Relaxed structures: Fm-3m Rh(110) on Pnnm InS(100)

4 cells of Rh(110) on 1 of InS(100), with [001] along [001]; the film is strained by +4.2% and −0.3% in the plane and −1.0% along its normal. The learned potential PET-MAD placed the film on the substrate, for up to three pairs of terminations. DFT then relaxed up to 6 Å on each side of the interface, with the rest of the substrate held and the rest of the film rigid, and the same atoms of each slab alone.

The interface (In20Rh36S20), relaxed in r2SCAN+rVV10:
76
Lattice="3.9544 0 0 0 10.6999 0 0 0 48" pbc="T T F"
S 0.004 6.6 6.521
In 1.982 6.918 7.854
S 1.981 9.19 9.006
In 1.972 4.712 9.72
In 0.004 9.355 10.562
S 3.949 3.404 10.724
S 0.005 6.921 11.381
In 3.954 1.146 11.86
In 1.982 6.64 12.993
S 1.977 1.636 13.422
S 1.977 9.064 13.591
In 1.977 4.075 14.067
In 0 9.425 15.19
S 0 3.714 15.666
S 0 6.986 15.835
In 0 1.275 16.311
In 1.977 6.625 17.434
S 1.977 1.636 17.91
S 1.977 9.064 18.079
In 1.977 4.075 18.554
In 0 9.425 19.678
S 0 3.714 20.154
S 0 6.986 20.323
In 0 1.275 20.798
In 1.977 6.625 21.922
S 1.977 1.636 22.397
S 1.977 9.064 22.567
In 1.977 4.075 23.042
In 0 9.425 24.166
S 0.004 6.933 24.544
S 3.954 3.631 24.663
In 0.001 1.232 25.533
In 1.986 6.392 26.027
S 1.971 8.68 27.146
S 1.978 1.677 27.155
In 1.932 4.461 27.97
In 3.948 8.615 28.79
S 3.902 5.833 29.181
In 1.962 0.426 29.605
S 1.84 3.158 30.221
Rh 3.882 1.984 30.994
Rh 3.946 9.965 31.026
Rh 3.95 7.242 31.095
Rh 0.032 4.639 31.155
Rh 1.964 0.595 32.413
Rh 1.986 5.975 32.43
Rh 1.969 8.625 32.368
Rh 1.983 3.297 32.509
Rh 3.948 1.937 33.738
Rh 3.946 7.318 33.703
Rh 3.94 9.968 33.684
Rh 0.006 4.636 33.755
Rh 1.973 0.613 35.049
Rh 1.969 8.646 35.046
Rh 1.974 3.281 35.089
Rh 1.976 5.963 35.064
Rh 3.95 1.953 36.384
Rh 3.95 4.628 36.384
Rh 3.95 7.303 36.384
Rh 3.95 9.978 36.384
Rh 1.973 0.615 37.665
Rh 1.973 3.29 37.665
Rh 1.973 5.965 37.665
Rh 1.973 8.64 37.665
Rh 0.003 1.954 39.019
Rh 0.003 4.629 39.019
Rh 0.003 7.304 39.019
Rh 0.003 9.979 39.019
Rh 1.978 0.613 40.373
Rh 1.978 3.288 40.373
Rh 1.978 5.963 40.373
Rh 1.978 8.638 40.373
Rh 0.002 1.949 41.532
Rh 0.002 4.624 41.532
Rh 0.002 7.299 41.532
Rh 0.002 9.974 41.532

The strained slab of Fm-3m Rh(110) alone (Rh36), relaxed in r2SCAN+rVV10:
36
Lattice="3.9544 0 0 0 10.6999 0 0 0 24" pbc="T T F"
Rh 0.015 1.95 6.851
Rh 0.015 4.625 6.851
Rh 0.015 7.3 6.851
Rh 0.015 9.975 6.851
Rh 1.992 0.613 8.019
Rh 1.992 3.288 8.019
Rh 1.992 5.963 8.019
Rh 1.992 8.638 8.019
Rh 0.015 1.951 9.364
Rh 0.015 4.626 9.364
Rh 0.015 7.301 9.364
Rh 0.015 9.976 9.364
Rh 1.992 0.614 10.696
Rh 1.992 3.288 10.696
Rh 1.992 5.963 10.696
Rh 1.992 8.638 10.696
Rh 0.014 1.951 12.01
Rh 0.014 4.626 12.01
Rh 0.014 7.301 12.01
Rh 0.014 9.976 12.01
Rh 1.991 0.613 13.292
Rh 1.991 3.288 13.292
Rh 1.991 5.963 13.292
Rh 1.991 8.638 13.292
Rh 0.02 1.952 14.646
Rh 0.02 4.627 14.646
Rh 0.02 7.302 14.646
Rh 0.02 9.977 14.646
Rh 1.996 0.611 15.999
Rh 1.996 3.286 15.999
Rh 1.996 5.961 15.999
Rh 1.996 8.636 15.999
Rh 0.019 1.947 17.159
Rh 0.019 4.622 17.159
Rh 0.019 7.297 17.159
Rh 0.019 9.972 17.159
